Relaxed crystal structures

Ba2Ag2ThSe5 (C2/m), relaxed in r2SCAN+rVV10:
{"group": "C2/m", "cell": {"a": 14.374, "b": 4.391, "c": 10.209, "beta": 117.76}, "sites": [["Ag", "4i", 0.4297, 0, 0.6944], ["Ba", "4i", 0.1677, 0, 0.7091], ["Th", "2a", 0, 0, 0], ["Se", "2d", 0, 0.5, 0.5], ["Se", "4i", 0.1684, 0, 0.302], ["Se", "4i", 0.383, 0, 0.0556]]}

BaAg4Te3 (Cmcm), relaxed in HSEsol:
{"group": "Cmcm", "cell": {"a": 4.616, "b": 14.792, "c": 12.809}, "sites": [["Ag", "8f", 0, 0.0502, 0.1292], ["Ag", "8f", 0, 0.3306, 0.5444], ["Ba", "4c", 0, 0.2846, 0.25], ["Te", "4c", 0, 0.5987, 0.25], ["Te", "8f", 0, 0.133, 0.5734]]}

Ba2Ag2Se3 (C2/m), relaxed in r2SCAN+rVV10:
{"group": "C2/m", "cell": {"a": 12.738, "b": 4.374, "c": 7.917, "beta": 118.18}, "sites": [["Se", "2a", 0, 0, 0], ["Ag", "4i", 0.2306, 0, 0.0989], ["Se", "4i", 0.8292, 0, 0.3152], ["Ba", "4i", 0.564, 0, 0.3204]]}
